Relaxed surfaces of Sn3Ge5Si2O20 (P2)

Miller indices refer to the conventional cell with roughly a = 4.8 Å, b = 14.2 Å, c = 4.4 Å, beta = 90.3°. A slab's termination, or an adsorbate's site, needn't be the most stable one. Unless it was free, the lattice is the bulk crystal's, which may come from another functional.

A (111) slab (20 Ge, 80 O, 8 Si and 12 Sn atoms), relaxed in r2SCAN with the first 50 atoms held:
120
Lattice="6.4169 0 0 3.0214 14.4767 0 0 0 27.3301" pbc="T T F"
O 5.318 5.118 11.36
Sn 6.791 6.528 11.411
O 3.537 0.862 11.484
O 3.717 12.497 11.55
O 8.056 8.12 11.657
Si 5.28 0.891 11.778
Ge 3.583 8.07 11.764
O 5.527 8.068 11.882
O 0.607 0.737 12.029
Sn 2.072 2.228 12.084
O 3.467 3.793 12.097
Ge 6.791 9.447 12.08
O 8.057 10.826 12.268
Ge 5.28 3.557 12.389
Ge 3.583 10.793 12.388
O 5.525 10.77 12.511
O 3.465 6.353 12.568
O 8.194 13.872 12.747
O 7.094 3.642 12.755
Sn 6.791 12.374 12.751
Ge 3.583 13.611 13.034
O 5.086 1.903 13.228
O 3.545 9.156 13.297
O 7.096 6.152 13.445
O 5.389 13.721 13.407
O 3.448 11.962 13.885
O 5.243 4.514 13.995
O 7.016 8.992 14.01
O 2.454 1.711 14.066
Si 6.978 4.602 14.287
O 2.297 4.396 14.512
O 0.515 0.139 14.637
Sn 3.77 5.805 14.563
O 7.113 11.774 14.703
O 5.034 7.397 14.809
Si 2.259 0.168 14.93
Ge 6.978 7.348 14.917
O 2.505 7.346 15.035
O 4.003 0.014 15.182
Sn 5.468 1.506 15.237
O 6.863 3.071 15.249
Ge 3.77 8.724 15.232
O 5.036 10.103 15.421
Ge 2.259 2.834 15.541
Ge 6.978 10.07 15.541
O 6.86 5.63 15.72
O 2.504 10.048 15.663
O 4.072 2.92 15.907
Sn 3.77 11.651 15.903
O 5.172 13.15 15.9
O 6.775 7.677 7.188
O 4.863 6.067 7.56
O 6.75 10.505 7.696
O 2.137 3.098 7.764
O 1.894 5.904 8.023
Si 6.46 6.286 8.066
O 6.495 1.703 8.276
Sn 3.474 7.224 8.303
O 4.684 8.928 8.416
O 6.917 13.203 8.366
Ge 6.68 8.924 8.479
O 2.265 8.849 8.612
Si 1.714 1.792 8.722
O 6.465 4.596 8.701
O 3.59 1.481 8.82
Sn 5.114 2.928 8.996
Ge 1.903 4.347 9.023
O 4.669 11.613 8.99
Ge 3.51 10.149 9.1
Ge 6.672 11.578 9.116
O 1.742 0.125 9.275
O 8.676 11.513 9.266
O 6.478 7.146 9.505
O 3.72 4.391 9.553
Sn 3.429 13.116 9.654
Ge 6.654 14.323 9.724
O 1.637 2.7 10.145
O 6.625 9.916 10.141
O 8.448 14.469 10.243
O 3.711 6.893 10.303
O 1.85 5.261 10.732
O 6.441 12.728 10.728
O 5.474 2.44 10.936
O 3.652 9.72 10.875
Si 3.564 5.307 11.124
Ge 6.992 12.9 16.199
O 2.061 1.174 16.359
O 6.908 8.429 16.431
O 4.088 5.404 16.593
O 8.778 12.956 16.674
O 6.834 11.216 17.025
O 5.886 0.922 17.175
O 2.176 3.761 17.17
O 3.936 8.248 17.163
Si 3.91 3.915 17.576
Sn 7.13 5.091 17.639
O 4.092 10.985 17.797
O 6.885 13.851 17.841
O 5.724 3.679 17.907
O 1.885 6.671 18.059
Ge 3.891 6.588 18.191
Ge 7.045 8.041 18.216
Sn 2.424 0.822 18.325
O 5.888 6.587 18.297
Si 8.65 13.877 18.261
O 3.886 2.35 18.47
O 4.03 13.711 18.567
Ge 5.781 1.967 18.657
O 8.293 9.334 18.691
Ge 3.879 9.25 18.825
O 3.695 4.938 18.883
O 5.875 9.259 18.923
Sn 7.101 10.964 19.025
O 1.106 2.088 19.125
O 8.595 12.39 19.217
Ge 4.076 11.959 19.314
O 5.351 0.482 19.536
O 3.811 7.664 19.607
O 5.782 12.16 19.849
O 3.713 10.442 20.186

A (101) slab (20 Ge, 80 O, 8 Si and 12 Sn atoms), relaxed in r2SCAN with the first 53 atoms held:
120
Lattice="6.4169 0 0 0 14.1107 0 0 0 28.0393" pbc="T T F"
O 1.847 6.795 11.361
O 1.639 9.787 11.51
O 1.64 12.561 11.501
Sn 0.374 0.067 11.626
Ge 3.583 1.336 11.626
Si 3.583 6.945 11.626
Sn 0.374 8.18 11.626
Ge 3.583 9.763 11.626
Ge 0.374 11.175 11.626
Ge 3.583 12.555 11.626
O 5.527 9.787 11.742
O 5.525 12.561 11.75
O 5.318 6.795 11.891
O 5.389 1.526 11.964
O 5.475 4.078 12.056
O 3.465 8.268 12.793
O 3.448 14.029 12.823
O 3.467 5.668 12.905
O 3.545 11.163 12.877
O 3.537 2.674 12.964
Si 5.28 2.767 13.243
Sn 2.072 4.139 13.243
Ge 5.28 5.503 13.243
O 0.607 2.674 13.522
O 0.677 5.668 13.581
O 0.599 11.163 13.609
O 0.679 8.268 13.693
O 0.696 14.029 13.663
O 5.086 4.078 14.43
O 5.172 1.526 14.522
O 5.243 6.795 14.595
O 5.034 9.787 14.744
O 5.036 12.561 14.736
Sn 3.77 0.067 14.86
Ge 0.561 1.336 14.86
Si 0.561 6.945 14.86
Sn 3.77 8.18 14.86
Ge 0.561 9.763 14.86
Ge 3.77 11.175 14.86
Ge 0.561 12.555 14.86
O 2.505 9.787 14.976
O 2.504 12.561 14.985
O 2.297 6.795 15.125
O 2.367 1.526 15.199
O 2.454 4.078 15.29
O 0.444 8.268 16.027
O 0.446 5.668 16.14
O 0.523 11.163 16.112
O 0.427 14.029 16.058
O 0.515 2.674 16.198
Si 2.259 2.767 16.477
Sn 5.468 4.139 16.477
Ge 2.259 5.503 16.477
O 0.347 11.176 7.087
O 0.434 14 7.183
O 0.369 8.311 7.261
O 4.776 1.476 7.92
O 4.868 6.833 8.003
Ge 0.263 9.824 8.225
O 4.687 9.815 8.175
Ge 0.26 12.53 8.23
O 4.685 12.548 8.153
Sn 3.452 0.115 8.436
Ge 0.072 1.165 8.379
Si 0.054 7.165 8.439
O 2.269 9.793 8.379
O 2.268 12.559 8.388
O 1.872 6.798 8.548
Sn 3.471 8.135 8.452
O 1.95 1.548 8.603
Ge 3.516 11.179 8.562
O 2.255 4.085 8.822
O 0.041 5.625 9.439
O 0.107 2.745 9.484
O 0.041 8.326 9.642
O 0.224 11.169 9.613
O 0.041 13.983 9.636
Si 1.922 2.815 9.868
Ge 1.904 5.474 9.876
Sn 5.1 4.156 10.065
O 3.684 2.644 10.255
O 3.723 5.705 10.326
O 3.647 11.163 10.391
O 3.72 14.008 10.439
O 3.703 8.286 10.47
O 1.78 1.54 11.193
O 1.659 4.085 11.17
O 4.005 2.651 16.834
O 3.95 11.168 16.827
O 4.074 5.678 16.902
O 4.082 8.259 16.928
O 4.105 14.047 16.91
O 2.057 4.077 17.637
O 2.103 1.531 17.77
O 2.175 6.781 17.859
Ge 0.631 11.18 17.93
Sn 0.717 8.176 18.024
Sn 0.715 0.081 18.051
O 1.887 9.817 18.08
O 1.882 12.538 18.069
Si 3.906 7.021 18.234
Ge 3.888 9.776 18.213
Ge 3.882 12.546 18.212
Ge 3.889 1.262 18.267
O 5.891 9.794 18.325
O 5.893 4.083 18.448
O 5.889 12.568 18.352
O 5.709 6.887 18.602
O 5.771 1.412 18.749
O 3.687 8.325 19.264
O 3.829 11.161 19.325
O 3.63 13.959 19.318
O 3.946 2.648 19.542
O 3.892 5.701 19.505
Si 5.812 2.893 19.691
Sn 2.388 4.131 19.655
Ge 5.773 5.413 19.759
O 1.029 2.688 20.056
O 1.098 5.649 20.116
O 5.444 4.04 20.872

A (100) slab (15 Ge, 60 O, 6 Si and 9 Sn atoms), relaxed in r2SCAN with the first 30 atoms held:
90
Lattice="4.4261 0 0 0 14.1107 0 0 0 27.7783" pbc="T T F"
O 1.291 7.316 11.829
O 1.047 1.55 11.884
O 1.039 4.324 11.88
O 1.296 12.584 11.931
O 1.304 10.032 12.056
Ge 0.091 2.936 12.725
Sn 0.091 5.931 12.725
Ge 2.305 8.608 12.725
Si 2.305 11.343 12.725
Sn 0.091 14.044 12.725
O 3.305 10.032 13.393
O 3.313 12.584 13.518
O 3.563 1.55 13.565
O 3.57 4.324 13.57
O 3.318 7.316 13.62
O 1.387 2.948 14.243
O 1.318 11.437 14.19
O 1.314 8.443 14.28
O 1.361 0.081 14.35
O 1.394 5.843 14.359
Ge 2.327 1.555 15.069
Ge 2.327 4.348 15.069
Si 2.327 7.166 15.069
Sn 0.114 9.971 15.069
Ge 2.327 12.775 15.069
O 3.294 0.081 15.789
O 3.261 5.843 15.78
O 3.268 2.948 15.896
O 3.341 8.443 15.858
O 3.337 11.437 15.949
O 0.663 1.603 7.117
O 0.682 4.287 7.142
O 1.17 7.375 7.092
O 1.549 10.107 7.099
O 1.216 12.609 7.166
Ge 2.079 8.639 7.977
Si 2.03 11.416 8.006
Sn 0.155 14.047 8.039
Sn 0.173 5.945 8.086
Ge 0.099 2.942 8.203
O 3.288 10.022 8.646
O 3.214 12.595 8.692
O 3.218 7.305 8.816
O 3.415 1.53 8.916
O 3.429 4.34 8.933
O 1.229 11.433 9.51
O 1.307 2.946 9.622
O 1.251 8.464 9.601
O 1.293 0.069 9.715
O 1.337 5.851 9.736
Ge 2.292 1.54 10.416
Ge 2.302 4.36 10.423
Si 2.289 7.184 10.362
Sn 0.013 9.957 10.353
Ge 2.293 12.763 10.364
O 3.259 0.054 11.102
O 3.232 5.87 11.092
O 3.223 2.943 11.24
O 3.291 8.429 11.155
O 3.285 11.443 11.242
O 1.088 1.535 16.526
O 1.067 4.307 16.491
O 1.358 7.334 16.545
O 1.349 12.559 16.638
O 1.336 10.032 16.826
Ge 0.137 2.931 17.364
Sn 0.162 5.904 17.369
Si 2.359 11.366 17.449
Sn 0.18 14.049 17.403
Ge 2.352 8.604 17.455
O 3.526 4.33 18.137
O 3.374 10.063 18.055
O 3.558 1.544 18.169
O 3.386 12.618 18.198
O 3.489 7.377 18.299
O 1.271 2.922 18.834
O 1.27 5.737 18.99
O 1.459 11.469 19.028
O 1.347 0.068 19.076
O 1.57 8.477 19.206
Ge 2.406 1.64 19.599
Ge 2.4 4.501 19.58
Sn 0.063 10.133 19.75
Ge 2.627 12.892 19.845
Si 2.852 7.444 19.868
O 3.126 0.296 20.635
O 2.891 3.099 20.581
O 3.044 5.989 20.553
O 3.692 8.581 20.698
O 3.544 11.621 20.724

A (021) slab (15 Ge, 60 O, 6 Si and 9 Sn atoms), relaxed in r2SCAN with the first 30 atoms held:
90
Lattice="4.6895 0 0 -0.0864 16.6573 0 0 0 24.9723" pbc="T T F"
O 4.076 0.455 10.889
O 3.086 5.336 10.993
Ge 2.366 7.094 11.003
O 1.531 8.776 10.957
Si -0.022 15.474 11.035
O 0.782 13.891 11.223
O 3.859 10.129 11.431
Sn 0 12.01 11.474
O 1.611 1.808 11.724
O 3.213 14.863 11.832
Sn 0.043 4.577 12.036
O 0.879 6.447 12.08
O 3.849 2.762 12.323
Ge 0.065 1.133 12.488
O 3.202 7.785 12.536
Ge 2.366 9.46 12.487
O 1.638 11.219 12.457
O 0.656 16.056 12.573
O 1.69 3.968 13.173
Si 2.41 2.355 13.255
O 3.907 12.602 13.277
O 3.209 0.739 13.428
O 0.874 8.8 13.548
Ge 0.043 7.114 13.628
Sn 2.345 15.46 13.638
O 3.897 5.431 13.7
O 1.477 13.574 13.887
O 0.97 1.694 14.026
Ge 2.366 11.909 14.023
O 3.095 10.199 14.083
O 4.286 2.422 6.927
O 0.335 16.217 6.976
O 3.276 7.898 7.09
O 1.896 10.914 7.111
O 3.79 12.79 7.437
Si 4.472 0.958 7.627
Ge 2.442 9.315 7.666
Sn -0.041 14.479 7.83
O 1.429 4.337 7.951
O 3.071 0.446 8.215
Ge -0.012 3.445 8.428
O 3.689 5.131 8.395
Sn 4.578 6.894 8.384
O 0.904 8.713 8.366
Ge 2.545 11.927 8.515
O 1.628 13.651 8.58
O 0.69 1.647 8.878
O 3.403 10.215 8.868
Si 2.253 4.674 9.426
O 1.628 6.379 9.417
O 3.153 3.115 9.494
O 3.847 14.981 9.568
O 0.912 11.167 9.794
Sn 2.382 1.198 9.91
O 3.827 7.846 9.963
Ge 0.092 9.511 9.952
O 1.398 15.896 10.104
O 3.089 12.592 10.227
O 0.878 4.046 10.27
Ge 2.303 14.272 10.27
Ge 2.405 4.811 14.671
O 1.548 6.484 14.733
O 3.157 2.996 14.758
Si 0.05 13.117 14.799
O 3.97 14.693 14.901
O 0.869 11.526 14.991
O 3.885 7.772 15.191
Sn 0.012 9.641 15.215
O 1.484 16.003 15.359
O 3.298 12.398 15.533
O 0.965 4.15 15.624
Sn 0.039 2.297 15.898
O 1.629 8.935 16.23
O 3.198 5.506 16.266
Ge 2.288 7.145 16.398
O 0.761 13.522 16.396
O 3.741 0.168 16.627
Si 2.093 0.107 16.714
Ge 4.559 15.169 16.702
O 1.647 1.63 16.792
Ge 0.09 4.962 16.965
O 4.061 10.359 16.962
Sn 2.406 12.734 17.267
O 0.955 6.362 17.449
O 4.243 3.413 17.561
Ge 2.638 9.603 17.584
O 3.42 14.294 17.814
O 1.155 15.838 17.763
O 3.008 7.929 17.952
O 1.915 11.1 18.27
